Relaxed point defects in CaGa2O4 (Pnma)

Each is one defect in a periodic cell, named by the atoms that it adds and removes. Nearby atoms may have rearranged, and its site needn't be the most stable one. Unless it was free, the lattice is the bulk crystal's, which may come from another functional.

Ga in place of one Ca atom (Ca15Ga33O64, atomic moments summing to 0.8 μB), relaxed in HSE06:
112
Lattice="-9.1143 -5.9678 0 9.1143 -5.9678 0 0 -5.9678 10.5643" pbc="T T T"
O 1.098 -9.776 0.236
O 1.079 -6.734 0.237
O -8.017 -6.634 0.237
O 1.079 -3.709 0.237
O 3.751 -9.783 0.731
O -5.363 -6.628 0.731
O 3.8 -6.734 0.768
O 3.8 -3.71 0.769
Ga -0.75 -9.715 1.121
Ga -0.735 -6.722 1.107
Ga 8.364 -6.694 1.122
Ga -0.734 -3.721 1.107
Ga -3.958 -8.231 1.191
Ga 5.156 -8.18 1.191
Ga -6.815 -5.222 1.166
Ga -3.951 -5.221 1.193
Ga 5.139 -5.222 1.189
Ca 2.211 -5.222 1.639
O -2.705 -9.697 1.697
Ca 2.198 -8.285 1.692
Ca -6.916 -8.124 1.692
O -2.701 -6.726 1.679
O 6.41 -6.713 1.697
O -2.7 -3.716 1.678
O -0.337 -11.188 2.314
O -0.231 -8.215 2.284
O -0.242 -5.221 2.287
O -0.231 -2.228 2.283
O -4.798 -8.19 2.981
O 4.316 -8.22 2.981
O -4.695 -5.221 3.029
O 4.313 -5.221 2.995
O 1.862 -6.707 3.593
O 1.861 -3.734 3.593
O 1.863 -12.729 3.697
Ca -2.32 -11.189 3.668
O 1.864 -9.648 3.698
Ca -2.34 -8.206 3.656
Ca 6.775 -8.204 3.656
Ca -2.343 -5.221 3.665
Ga 0.672 -11.188 4.022
Ga -8.527 -8.202 4.136
Ga 0.587 -8.205 4.135
Ga 0.595 -5.22 4.113
Ga -5.308 -9.694 4.18
Ga 3.806 -9.715 4.165
Ga -5.308 -6.696 4.165
Ga 3.807 -6.717 4.18
O -0.748 -12.699 4.519
O -0.747 -9.678 4.519
O -0.741 -6.711 4.52
O -0.741 -3.731 4.52
O -3.487 -9.698 5.044
O 5.627 -6.712 5.044
O 5.636 -9.69 5.069
O -3.478 -6.719 5.068
O -5.625 -11.189 5.516
O 3.502 -11.189 5.521
O -5.614 -8.214 5.516
O 3.5 -8.197 5.517
O 0.74 -11.189 6.023
O 0.735 -14.187 6.073
O 0.735 -8.191 6.073
O 0.736 -5.221 6.059
Ga -0.583 -12.669 6.439
Ga -3.802 -11.189 6.376
Ga 5.305 -11.189 6.393
Ga -0.583 -9.711 6.439
Ga -3.805 -8.202 6.382
Ga 5.309 -8.207 6.383
Ga 8.514 -9.691 6.46
Ga -0.6 -6.72 6.46
Ca 2.341 -12.679 6.886
Ca -6.771 -9.696 6.903
Ca 2.34 -9.699 6.886
Ca 2.344 -6.714 6.902
O -1.864 -14.172 6.992
O -1.861 -11.19 6.981
O -1.864 -8.207 6.992
O -1.861 -5.222 6.999
O -4.308 -12.679 7.567
O 4.792 -12.685 7.586
O -4.308 -9.7 7.566
O 4.792 -9.694 7.586
O 0.232 -15.656 8.283
O 0.239 -12.674 8.277
O 0.239 -9.705 8.276
O 0.232 -6.724 8.283
O 2.691 -14.179 8.861
Ca -2.196 -12.681 8.931
O -6.422 -11.19 8.854
O 2.685 -11.19 8.87
Ca -2.195 -9.698 8.931
Ca 6.879 -9.693 8.94
O 2.691 -8.2 8.861
Ca -2.236 -6.718 8.94
Ga 0.758 -14.157 9.446
Ga -5.127 -12.676 9.356
Ga 3.947 -12.682 9.396
Ga -8.425 -11.19 9.401
Ga -5.128 -9.704 9.354
Ga 3.947 -9.697 9.396
Ga 0.759 -8.224 9.446
Ga 0.753 -11.19 9.463
O -3.828 -14.148 9.828
O -3.796 -11.188 9.8
O 5.282 -11.189 9.818
O -3.828 -8.23 9.828
O -1.042 -14.199 10.335
O -1.056 -11.19 10.337
O 8.026 -11.189 10.324
O -1.042 -8.179 10.335

Ga in place of one Ca atom (Ca15Ga33O64, charge -1), relaxed in HSE06:
112
Lattice="-9.1143 -5.9678 0 9.1143 -5.9678 0 0 -5.9678 10.5643" pbc="T T T"
O 1.051 -9.681 0.17
O -8.064 -6.73 0.17
O 1.076 -6.722 0.228
O 1.076 -3.721 0.229
O 3.862 -9.678 0.725
O -5.252 -6.735 0.725
O 3.806 -6.721 0.752
O 3.806 -3.723 0.752
Ga -0.747 -9.705 1.097
Ga -0.74 -6.719 1.096
Ga 8.367 -6.706 1.096
Ga -0.74 -3.724 1.096
Ga -3.956 -8.216 1.159
Ga 5.158 -8.197 1.159
Ga -3.983 -5.223 1.186
Ga 5.138 -5.222 1.174
Ga 2.225 -11.19 1.49
Ca 2.21 -5.221 1.628
O -2.708 -9.692 1.682
Ca 2.208 -8.299 1.66
Ca -6.907 -8.113 1.661
O -2.678 -6.721 1.687
O 6.406 -6.719 1.682
O -2.678 -3.722 1.687
O -0.363 -11.189 2.31
O -0.23 -8.216 2.279
O -0.234 -5.222 2.281
O -0.23 -2.227 2.279
O -4.801 -8.199 2.989
O 4.313 -8.212 2.99
O -4.677 -5.222 3.039
O 4.313 -5.222 2.99
Ca -2.347 -8.206 3.635
Ca 6.767 -8.204 3.635
O 1.864 -6.707 3.585
Ca -2.34 -5.221 3.638
O 1.864 -3.737 3.585
Ca -2.335 -11.189 3.651
O 1.855 -12.744 3.75
O 1.856 -9.633 3.752
Ga 0.65 -11.188 4.036
Ga -8.53 -8.213 4.127
Ga 0.584 -8.197 4.127
Ga 0.6 -5.221 4.097
Ga -5.308 -9.694 4.174
Ga 3.813 -9.706 4.168
Ga -5.302 -6.706 4.168
Ga 3.806 -6.718 4.174
O -0.755 -12.697 4.518
O -0.755 -9.681 4.518
O -0.743 -6.712 4.515
O -0.743 -3.731 4.515
O -3.485 -9.699 5.038
O 5.629 -6.711 5.038
O 5.641 -9.688 5.054
O -3.474 -6.723 5.054
O -5.629 -11.19 5.51
O 3.502 -11.19 5.514
O -5.614 -8.221 5.524
O 3.5 -8.191 5.524
O 0.733 -11.19 6.028
O 0.744 -5.222 6.035
O 0.731 -14.189 6.066
O 0.732 -8.19 6.067
Ga -0.59 -12.673 6.441
Ga -3.806 -11.189 6.367
Ga 5.307 -11.189 6.376
Ga -0.59 -9.707 6.44
Ga -3.806 -8.204 6.377
Ga 5.308 -8.207 6.378
Ga 8.522 -9.697 6.458
Ga -0.593 -6.716 6.458
Ca 2.341 -12.684 6.882
Ca -6.771 -9.698 6.909
Ca 2.341 -9.696 6.882
Ca 2.343 -6.713 6.909
O -1.867 -14.171 6.98
O -1.866 -11.19 6.975
O -1.867 -8.209 6.98
O -1.864 -5.222 6.969
O -4.306 -12.676 7.558
O 4.799 -12.677 7.562
O -4.306 -9.703 7.558
O 4.799 -9.702 7.562
O 0.228 -15.67 8.262
O 0.239 -12.676 8.269
O 0.238 -9.704 8.268
O 0.229 -6.709 8.263
O 2.701 -14.178 8.843
O -6.41 -11.19 8.848
O 2.7 -8.202 8.843
Ca -2.204 -12.681 8.924
O 2.693 -11.19 8.855
Ca -2.204 -9.699 8.924
Ca 6.902 -9.701 8.923
Ca -2.212 -6.71 8.923
Ga 0.745 -14.164 9.441
Ga -5.126 -12.683 9.363
Ga 3.962 -12.685 9.375
Ga -8.371 -11.19 9.446
Ga -5.126 -9.696 9.364
Ga 3.962 -9.695 9.375
Ga 0.744 -8.216 9.441
Ga 0.754 -11.19 9.46
O -3.8 -14.191 9.776
O -3.797 -11.19 9.792
O 5.293 -11.189 9.799
O -3.8 -8.189 9.777
O -1.079 -14.171 10.323
O -1.06 -11.19 10.324
O 8.034 -11.189 10.322
O -1.079 -8.208 10.323

One interstitial Ca atom (Ca17Ga32O64, charge +2), loosely relaxed in r2SCAN:
113
Lattice="-9.1143 -5.9678 0 9.1143 -5.9678 0 0 -5.9678 10.5643" pbc="T T T"
Ca -2.592 -6.716 0.121
O 1.075 -9.687 0.208
O -8.056 -6.716 0.209
O 1.265 -6.715 0.168
O 1.075 -3.744 0.208
O 3.772 -9.683 0.749
O 3.772 -3.747 0.748
O -5.286 -6.716 0.766
O 3.863 -6.715 0.76
Ga -0.74 -9.705 1.079
Ga 8.355 -6.716 1.08
Ga -0.741 -3.727 1.08
Ga 5.185 -8.18 1.164
Ga -0.261 -6.717 1.203
Ga 5.183 -5.25 1.163
Ga -4.174 -8.345 1.364
Ga -4.175 -5.086 1.363
Ca 2.122 -11.197 1.627
Ca -6.991 -8.201 1.627
O -2.711 -9.671 1.694
Ca 2.294 -8.231 1.659
O 6.447 -6.715 1.692
Ca 2.294 -5.199 1.66
O -2.711 -3.76 1.694
O -2.927 -6.716 2.099
O -0.244 -11.179 2.257
O -0.177 -8.226 2.281
O -0.178 -5.207 2.281
O -0.244 -2.253 2.257
O 4.335 -8.215 2.979
O 4.334 -5.215 2.98
O -4.952 -8.239 3.053
O -4.952 -5.192 3.053
O 1.841 -12.684 3.571
Ca -2.343 -11.182 3.645
O 1.857 -9.682 3.581
Ca 6.772 -8.217 3.644
O 1.878 -6.716 3.555
O 1.856 -3.75 3.581
Ca -2.333 -8.202 3.708
Ca -2.332 -5.23 3.708
Ga 0.598 -11.175 4.069
Ga -8.517 -8.225 4.069
Ga 0.623 -8.207 4.121
Ga 0.623 -5.226 4.121
Ga -5.345 -9.716 4.211
Ga 3.773 -9.683 4.211
Ga -5.35 -6.716 4.224
Ga 3.82 -6.716 4.15
O -0.728 -12.684 4.441
O -0.723 -9.692 4.491
O -0.711 -6.717 4.51
O -0.723 -3.739 4.491
O -3.507 -9.696 5.033
O 5.609 -9.703 5.032
O 5.62 -6.715 5.031
O -3.511 -6.715 5.062
O -5.653 -11.201 5.498
O 3.475 -11.186 5.549
O -5.641 -8.212 5.55
O 3.463 -8.197 5.497
O 0.779 -14.182 6.008
O 0.779 -11.185 6.008
O 0.751 -8.207 6.052
O 0.751 -5.224 6.052
Ga -0.436 -12.683 6.31
Ga -3.844 -11.169 6.32
Ga 5.272 -8.229 6.319
Ga 5.299 -11.194 6.385
Ga -0.574 -9.68 6.426
Ga 8.54 -9.719 6.426
Ga -3.816 -8.203 6.385
Ga -0.592 -6.716 6.456
O -1.833 -14.203 6.835
O -1.834 -11.163 6.835
Ca 2.391 -12.683 6.931
Ca -6.767 -9.704 6.918
Ca 2.348 -9.695 6.917
Ca 2.335 -6.715 6.904
O -1.862 -8.209 6.959
O -1.862 -5.221 6.959
O -4.308 -12.683 7.544
O 4.812 -12.682 7.584
O -4.297 -9.715 7.56
O 4.818 -9.683 7.56
O 0.263 -12.683 8.229
O 0.229 -15.659 8.257
Ca -2.125 -12.683 8.333
O 0.229 -9.708 8.257
O 0.231 -6.716 8.27
O 2.717 -14.184 8.842
O 2.717 -11.182 8.842
O -6.421 -11.193 8.859
Ca -2.202 -9.69 8.902
Ca 6.912 -9.709 8.902
O 2.694 -8.207 8.858
Ca -2.21 -6.716 8.904
Ga 0.806 -14.194 9.411
Ga -5.203 -12.684 9.364
Ga 3.989 -12.682 9.382
Ga -8.376 -11.19 9.443
Ga 0.805 -11.173 9.412
Ga -5.137 -9.693 9.361
Ga 3.978 -9.706 9.36
Ga 0.739 -8.211 9.443
O -3.826 -14.208 9.81
O -3.827 -11.159 9.81
O 5.311 -11.177 9.793
O -3.803 -8.222 9.794
O -0.994 -14.113 10.33
O -0.993 -11.255 10.331
O 8.031 -11.176 10.318
O -1.084 -8.225 10.318

One interstitial Ca atom (Ca17Ga32O64), loosely relaxed in r2SCAN:
113
Lattice="-9.1143 -5.9678 0 9.1143 -5.9678 0 0 -5.9678 10.5643" pbc="T T T"
O -7.743 -6.713 0.083
O 1.063 -9.711 0.197
O 1.044 -6.713 0.204
O 1.066 -3.717 0.199
Ga 6.739 -6.728 0.553
O 3.785 -9.693 0.733
O 3.674 -6.709 0.724
O 3.787 -3.728 0.735
O -5.219 -6.711 0.781
Ga -0.74 -9.658 1.129
Ga -0.745 -6.713 1.09
Ga -0.737 -3.77 1.128
Ga 4.987 -8.265 1.164
Ga -3.907 -8.191 1.166
Ga -3.905 -5.23 1.165
Ga 4.993 -5.153 1.174
Ca -0.133 -12.675 1.641
Ca 2.336 -11.126 1.649
Ca -6.78 -8.265 1.649
Ca 2.132 -8.195 1.647
Ca 2.134 -5.229 1.646
O -2.697 -9.687 1.687
O -2.658 -6.711 1.698
O -2.694 -3.738 1.687
O -0.225 -8.146 2.296
O 6.917 -6.689 2.342
O -0.223 -5.279 2.296
O 0.009 -10.78 2.46
O -0.005 -2.638 2.46
O -4.761 -8.216 2.978
O 4.327 -8.19 2.978
O -4.76 -5.205 2.978
O 4.324 -5.23 2.978
O -7.227 -6.711 3.504
Ca -2.306 -8.194 3.642
O 1.891 -6.712 3.595
Ca -2.304 -5.227 3.643
O 1.965 -9.629 3.677
O 1.962 -3.791 3.674
Ca -2.243 -11.123 3.794
Ca 6.866 -8.26 3.772
Ga 0.624 -8.187 4.128
Ga -5.273 -6.71 4.148
Ga 0.624 -5.236 4.127
Ga 0.704 -11.104 4.19
Ga -5.262 -9.713 4.185
Ga 3.855 -9.675 4.183
Ga -8.415 -8.288 4.189
Ga 3.855 -6.709 4.177
O -0.599 -12.68 4.535
O -0.711 -6.712 4.529
O -0.7 -9.614 4.615
O -0.702 -3.806 4.614
O -3.474 -9.671 5.044
O 5.643 -9.715 5.043
O -3.465 -6.711 5.018
O 5.681 -6.71 5.082
O -5.578 -11.207 5.513
O 3.487 -11.199 5.481
O -5.628 -8.19 5.482
O 3.538 -8.182 5.514
O 0.786 -14.197 6.1
O 0.787 -11.162 6.101
O 0.804 -8.171 6.083
O 0.805 -5.251 6.081
Ga 5.296 -11.177 6.336
Ga -3.819 -8.212 6.339
Ga -3.787 -11.2 6.394
Ga 5.329 -8.19 6.393
Ga -0.501 -6.711 6.432
Ga -0.561 -12.68 6.469
Ga -0.568 -9.67 6.51
Ga 8.545 -9.721 6.509
Ca 2.366 -12.679 6.913
Ca -6.734 -9.709 6.892
Ca 2.382 -9.681 6.891
O -1.858 -8.207 6.944
Ca 2.411 -6.712 6.923
O -1.858 -5.217 6.943
O -1.842 -14.175 6.976
O -1.842 -11.183 6.974
O 4.781 -12.677 7.512
O -4.307 -9.705 7.524
O 4.81 -9.689 7.528
O -4.287 -12.68 7.592
O 0.205 -15.702 8.302
O 0.217 -12.681 8.275
O 0.207 -9.661 8.303
O 0.201 -6.713 8.289
Ca -2.237 -6.711 8.592
O 2.655 -14.177 8.814
O -6.391 -11.174 8.813
O 2.659 -11.184 8.816
O 2.724 -8.22 8.814
Ca -2.209 -12.681 8.917
Ca -2.22 -9.687 8.949
Ca 6.896 -9.707 8.95
Ga -5.16 -9.711 9.329
Ga 3.955 -9.684 9.333
Ga 0.743 -14.182 9.442
Ga -5.15 -12.68 9.397
Ga 3.93 -12.681 9.359
Ga 0.743 -11.182 9.444
Ga -8.341 -11.217 9.471
Ga 0.773 -8.178 9.473
O 5.215 -11.151 9.698
O -3.909 -8.248 9.679
O -3.807 -14.181 9.792
O -3.807 -11.18 9.792
O -1.082 -14.185 10.333
O -1.081 -11.178 10.333
O 7.997 -11.257 10.41
O -1.109 -8.146 10.407

One interstitial Ca atom (Ca17Ga32O64, charge +1, atomic moments summing to 0.8 μB), loosely relaxed in r2SCAN:
113
Lattice="-9.1143 -5.9678 0 9.1143 -5.9678 0 0 -5.9678 10.5643" pbc="T T T"
O 1.091 -9.714 0.19
O -8.068 -6.716 0.199
Ca -2.355 -6.715 0.219
O 1.197 -6.715 0.217
O 1.092 -3.718 0.189
O 3.784 -9.705 0.745
O 3.785 -3.725 0.745
O -5.392 -6.715 0.762
O 3.855 -6.715 0.764
Ga -0.746 -9.714 1.028
Ga -0.747 -3.718 1.026
Ga 8.349 -6.717 1.069
Ga 5.185 -8.198 1.164
Ga 5.184 -5.23 1.164
Ga -4.193 -8.277 1.347
Ga -4.194 -5.153 1.346
Ga -0.214 -6.715 1.473
Ca 2.101 -11.201 1.632
Ca 2.31 -8.257 1.635
Ca -7.013 -8.198 1.631
Ca 2.309 -5.174 1.635
O -2.711 -9.648 1.697
O 6.435 -6.715 1.689
O -2.711 -3.783 1.696
O -3.124 -6.716 2.11
O -0.258 -11.187 2.253
O -0.054 -8.363 2.322
O -0.055 -5.067 2.322
O -0.258 -2.246 2.252
O 4.335 -8.221 2.976
O 4.335 -5.209 2.977
O -4.991 -8.247 3.054
O -4.99 -5.185 3.054
O 1.885 -6.715 3.537
O 1.823 -12.685 3.579
Ca -2.339 -11.181 3.633
O 1.872 -9.707 3.622
Ca 6.774 -8.218 3.633
O 1.871 -3.726 3.622
Ca -2.33 -8.211 3.685
Ca -2.331 -5.221 3.684
Ga 0.585 -11.184 4.076
Ga -8.53 -8.218 4.075
Ga 0.655 -8.237 4.141
Ga 3.823 -6.716 4.136
Ga 0.654 -5.196 4.143
Ga -5.346 -9.711 4.218
Ga 3.77 -9.689 4.217
Ga -5.358 -6.717 4.217
O -0.743 -12.684 4.458
O -0.733 -9.707 4.513
O -0.701 -6.716 4.465
O -0.735 -3.725 4.514
O -3.507 -9.69 5.029
O 5.608 -9.708 5.028
O -3.504 -6.715 5.049
O 5.619 -6.715 5.011
O -5.647 -11.202 5.497
O 3.468 -8.197 5.496
O 3.481 -11.196 5.566
O -5.634 -8.203 5.567
O 0.772 -14.171 6.014
O 0.773 -11.197 6.014
O 0.76 -8.194 6.046
O 0.759 -5.238 6.047
Ga -0.462 -12.684 6.339
Ga -3.834 -11.175 6.318
Ga 5.281 -8.222 6.318
Ga 5.299 -11.197 6.38
Ga -0.57 -9.686 6.434
Ga 8.542 -9.714 6.436
Ga -3.816 -8.199 6.381
Ga -0.582 -6.717 6.436
O -1.845 -14.205 6.851
Ca 2.377 -12.684 6.948
O -1.845 -11.162 6.851
Ca -6.768 -9.699 6.927
Ca 2.348 -9.7 6.926
O -1.859 -8.199 6.938
Ca 2.355 -6.716 6.922
O -1.859 -5.233 6.939
O -4.306 -12.683 7.525
O 4.818 -12.682 7.589
O -4.3 -9.718 7.562
O 4.815 -9.679 7.561
O 0.274 -15.69 8.219
O 0.254 -12.684 8.235
O 0.275 -9.677 8.218
O 0.238 -6.717 8.253
Ca -2.164 -12.682 8.382
O -6.402 -11.196 8.847
O 2.713 -8.203 8.847
O 2.705 -14.179 8.86
O 2.706 -11.186 8.859
Ca -2.223 -9.667 8.87
Ca 6.891 -9.73 8.872
Ca -2.212 -6.715 8.896
Ga 0.763 -14.198 9.423
Ga -5.162 -12.682 9.384
Ga 3.974 -12.682 9.389
Ga -8.365 -11.198 9.43
Ga 0.764 -11.169 9.42
Ga -5.137 -9.712 9.368
Ga 3.978 -9.686 9.368
Ga 0.75 -8.203 9.429
O -3.808 -14.145 9.832
O -3.809 -11.22 9.833
O 5.301 -11.173 9.796
O -3.813 -8.224 9.796
O -1.027 -14.295 10.175
O -1.027 -11.072 10.171
O 8.025 -11.202 10.299
O -1.089 -8.198 10.299

One interstitial Ca atom (Ca17Ga32O64, charge +2), relaxed in HSE06:
113
Lattice="-9.1143 -5.9678 0 9.1143 -5.9678 0 0 -5.9678 10.5643" pbc="T T T"
Ca -2.585 -6.715 0.119
O 1.071 -9.688 0.206
O -8.06 -6.715 0.207
O 1.269 -6.715 0.172
O 1.071 -3.742 0.206
O 3.774 -9.688 0.746
O 3.774 -3.744 0.747
O -5.285 -6.716 0.761
O 3.869 -6.715 0.759
Ga -0.738 -9.703 1.079
Ga 8.357 -6.715 1.082
Ga -0.738 -3.727 1.079
Ga 5.19 -8.179 1.162
Ga -0.246 -6.715 1.204
Ga 5.19 -5.252 1.162
Ga -4.18 -8.345 1.368
Ga -4.18 -5.086 1.368
Ca 2.116 -11.2 1.619
Ca -6.998 -8.199 1.619
O -2.716 -9.669 1.693
Ca 2.305 -8.236 1.654
O 6.448 -6.715 1.689
Ca 2.304 -5.195 1.654
O -2.715 -3.762 1.692
O -2.937 -6.716 2.086
O -0.245 -11.176 2.254
O -0.177 -8.221 2.277
O -0.177 -5.209 2.277
O -0.245 -2.254 2.254
O 4.334 -8.217 2.978
O 4.334 -5.215 2.978
O -4.961 -8.239 3.053
O -4.96 -5.194 3.053
O 1.835 -12.683 3.569
O 1.853 -9.681 3.581
O 1.876 -6.715 3.554
O 1.853 -3.75 3.581
Ca -2.341 -11.182 3.651
Ca -2.332 -8.2 3.711
Ca 6.773 -8.217 3.651
Ca -2.332 -5.23 3.711
Ga 0.598 -11.173 4.068
Ga -8.516 -8.226 4.069
Ga 0.624 -8.208 4.122
Ga 3.822 -6.716 4.145
Ga 0.624 -5.223 4.122
Ga -5.344 -9.715 4.21
Ga 3.77 -9.685 4.21
Ga -5.355 -6.716 4.223
O -0.728 -12.683 4.444
O -0.724 -9.691 4.494
O -0.711 -6.715 4.511
O -0.724 -3.74 4.494
O -3.508 -9.695 5.034
O 5.605 -9.703 5.033
O 5.616 -6.715 5.028
O -3.516 -6.716 5.063
O -5.649 -11.199 5.497
O 3.464 -8.2 5.496
O 3.476 -11.189 5.553
O -5.638 -8.212 5.553
O 0.776 -14.18 6.004
O 0.776 -11.187 6.004
O 0.749 -8.208 6.049
O 0.749 -5.224 6.049
Ga -0.432 -12.683 6.306
Ga -3.844 -11.169 6.321
Ga 5.27 -8.23 6.321
Ga 5.297 -11.196 6.389
Ga -0.58 -9.68 6.425
Ga 8.534 -9.72 6.425
Ga -3.817 -8.203 6.389
Ga -0.594 -6.716 6.455
O -1.831 -14.201 6.842
O -1.83 -11.166 6.843
Ca 2.393 -12.684 6.932
Ca -6.77 -9.702 6.916
Ca 2.344 -9.698 6.916
Ca 2.334 -6.716 6.897
O -1.861 -8.208 6.96
O -1.861 -5.224 6.96
O -4.299 -12.683 7.542
O 4.813 -12.684 7.589
O -4.295 -9.715 7.561
O 4.819 -9.684 7.56
O 0.264 -12.684 8.231
O 0.231 -15.66 8.257
Ca -2.125 -12.683 8.33
O 0.23 -9.707 8.257
O 0.231 -6.715 8.27
O 2.717 -14.185 8.846
O 2.717 -11.182 8.846
O -6.417 -11.196 8.86
Ca -2.203 -9.69 8.91
Ca 6.911 -9.708 8.91
O 2.697 -8.203 8.86
Ca -2.21 -6.715 8.909
Ga 0.803 -14.196 9.409
Ga -5.199 -12.683 9.365
Ga 3.988 -12.683 9.386
Ga -8.377 -11.19 9.437
Ga 0.803 -11.171 9.409
Ga -5.134 -9.696 9.363
Ga 3.98 -9.702 9.363
Ga 0.737 -8.209 9.437
O -3.822 -14.202 9.811
O -3.822 -11.164 9.811
O 5.311 -11.175 9.798
O -3.804 -8.223 9.799
O -0.991 -14.111 10.333
O -0.991 -11.255 10.333
O 8.034 -11.174 10.317
O -1.081 -8.224 10.317

One interstitial Ca atom (Ca17Ga32O64, charge +1, atomic moments summing to 0.8 μB), relaxed in HSE06:
113
Lattice="-9.1143 -5.9678 0 9.1143 -5.9678 0 0 -5.9678 10.5643" pbc="T T T"
O 1.089 -9.718 0.188
O -8.071 -6.715 0.197
Ca -2.336 -6.716 0.213
O 1.192 -6.716 0.223
O 1.089 -3.712 0.189
O 3.786 -9.707 0.744
O 3.786 -3.725 0.744
O -5.4 -6.716 0.763
O 3.861 -6.715 0.761
Ga -0.744 -9.713 1.03
Ga -0.744 -3.716 1.03
Ga 8.351 -6.715 1.07
Ga 5.191 -8.198 1.162
Ga 5.191 -5.232 1.162
Ga -4.198 -8.276 1.344
Ga -4.198 -5.155 1.344
Ga -0.198 -6.715 1.488
Ca 2.096 -11.202 1.628
Ca 2.312 -8.254 1.63
Ca -7.019 -8.196 1.628
Ca 2.312 -5.177 1.631
O -2.713 -9.651 1.698
O 6.435 -6.715 1.685
O -2.713 -3.78 1.698
O -3.127 -6.716 2.091
O -0.257 -11.186 2.251
O -0.05 -8.361 2.321
O -0.05 -5.07 2.321
O -0.257 -2.244 2.252
O 4.334 -8.22 2.974
O 4.334 -5.211 2.975
O -4.991 -8.246 3.051
O -4.991 -5.185 3.051
O 1.884 -6.715 3.537
O 1.82 -12.683 3.581
Ca -2.338 -11.181 3.637
O 1.872 -9.706 3.627
Ca 6.776 -8.218 3.637
O 1.872 -3.725 3.627
Ca -2.332 -8.204 3.686
Ca -2.332 -5.227 3.686
Ga 0.587 -11.181 4.078
Ga -8.527 -8.218 4.078
Ga 0.656 -8.238 4.139
Ga 3.825 -6.716 4.133
Ga 0.655 -5.194 4.139
Ga -5.342 -9.708 4.212
Ga 3.772 -9.692 4.212
Ga -5.357 -6.716 4.213
O -0.741 -12.683 4.46
O -0.735 -9.706 4.517
O -0.703 -6.715 4.467
O -0.735 -3.725 4.517
O -3.507 -9.69 5.029
O 5.607 -9.709 5.029
O -3.509 -6.716 5.05
O 5.617 -6.715 5.011
O -5.644 -11.199 5.494
O 3.47 -8.201 5.493
O 3.483 -11.197 5.568
O -5.631 -8.202 5.568
O 0.772 -14.17 6.014
O 0.772 -11.197 6.013
O 0.758 -8.194 6.038
O 0.758 -5.238 6.038
Ga -0.455 -12.684 6.334
Ga -3.838 -11.172 6.316
Ga 5.276 -8.226 6.316
Ga 5.296 -11.2 6.383
Ga -0.576 -9.687 6.434
Ga 8.538 -9.714 6.434
Ga -3.818 -8.199 6.383
Ga -0.584 -6.716 6.434
O -1.843 -14.197 6.852
Ca 2.38 -12.684 6.946
O -1.842 -11.17 6.852
Ca -6.769 -9.699 6.922
Ca 2.345 -9.701 6.922
O -1.859 -8.2 6.942
Ca 2.355 -6.716 6.911
O -1.859 -5.232 6.942
O -4.303 -12.683 7.524
O 4.82 -12.684 7.592
O -4.297 -9.719 7.564
O 4.818 -9.68 7.563
O 0.276 -15.69 8.215
O 0.251 -12.683 8.24
O 0.276 -9.676 8.215
O 0.243 -6.715 8.251
Ca -2.179 -12.683 8.372
O -6.397 -11.2 8.847
O 2.717 -8.199 8.847
O 2.705 -14.181 8.863
O 2.704 -11.186 8.864
Ca -2.226 -9.67 8.882
Ca 6.889 -9.728 8.882
Ca -2.213 -6.715 8.903
Ga 0.756 -14.201 9.422
Ga -5.16 -12.683 9.394
Ga 3.972 -12.683 9.392
Ga -8.368 -11.196 9.426
Ga 0.756 -11.165 9.422
Ga -5.139 -9.713 9.37
Ga 3.975 -9.685 9.37
Ga 0.747 -8.202 9.426
O -3.805 -14.137 9.844
O -3.806 -11.229 9.845
O 5.299 -11.171 9.8
O -3.815 -8.227 9.8
O -1.029 -14.307 10.171
O -1.029 -11.059 10.171
O 8.027 -11.201 10.3
O -1.087 -8.196 10.3
